Relaxed point defects in MoNi2Rh (Pmm2)

Each is one defect in a periodic cell, named by the atoms that it adds and removes. Nearby atoms may have rearranged, and its site needn't be the most stable one. Unless it was free, the lattice is the bulk crystal's, which may come from another functional.

One interstitial H atom (HMo16Ni32Rh16), relaxed in r2SCAN with the lattice free:
65
Lattice="-8.4055 -5.2484 0.0001 -8.4055 5.2484 0.0001 0.0001 5.2484 -9.095" pbc="T T T"
Mo -8.393 0.02 -9.076
Ni -4.202 2.626 -9.091
Mo -12.606 5.248 -9.086
Mo -8.393 5.231 -9.076
Mo -4.201 5.251 -9.086
Ni -8.399 7.874 -9.06
Mo -10.505 2.626 -7.674
Mo -6.3 2.626 -7.671
Mo -10.516 7.874 -7.656
Mo -6.293 7.874 -7.672
Ni -10.503 5.25 -7.622
Ni -6.298 5.248 -7.619
Ni -2.097 5.25 -7.622
Ni -14.704 5.251 -7.618
Ni -8.402 1.299 -6.9
Ni -12.602 3.953 -6.903
Ni -8.402 3.952 -6.9
Ni -4.202 3.953 -6.899
Ni -12.607 6.546 -6.899
Ni -8.404 6.547 -6.904
Ni -4.197 6.546 -6.903
Ni -8.404 9.201 -6.904
Rh -10.502 1.319 -5.38
Rh -6.302 1.32 -5.376
Rh -14.707 3.932 -5.379
Rh -10.502 3.932 -5.38
Rh -6.302 3.931 -5.376
Rh -2.099 3.932 -5.378
Rh -10.504 6.568 -5.378
Rh -6.302 6.567 -5.379
Ni -12.613 2.626 -4.559
Ni -4.195 2.626 -4.552
Ni -8.402 7.874 -4.553
Mo -12.606 0.002 -4.54
Mo -8.401 -0.005 -4.547
Mo -4.2 0.001 -4.54
Ni -8.398 2.626 -4.549
Mo -8.401 5.256 -4.547
Mo -10.53 2.626 -3.154
Ni -10.507 -0.001 -3.077
Ni -6.301 0.001 -3.074
Mo -14.708 2.626 -3.127
Mo -6.278 2.626 -3.128
Mo -2.095 2.626 -3.124
Ni -6.301 5.25 -3.074
Ni -10.507 5.252 -3.077
Ni -8.4 -1.299 -2.355
Ni -12.607 1.303 -2.358
Ni -8.385 1.269 -2.363
Ni -4.195 1.299 -2.354
Ni -12.607 3.949 -2.358
Ni -8.385 3.982 -2.363
Ni -4.195 3.952 -2.354
Ni -8.4 6.55 -2.355
H -9.15 2.626 -1.573
Rh -10.498 -1.317 -0.83
Rh -6.298 -1.318 -0.829
Rh -14.704 1.321 -0.829
Rh -10.515 1.307 -0.818
Rh -6.293 1.318 -0.829
Rh -2.093 1.32 -0.83
Rh -10.515 3.944 -0.818
Rh -6.293 3.933 -0.829
Ni -12.603 -2.623 -0.004
Ni -8.4 -2.623 -0.003
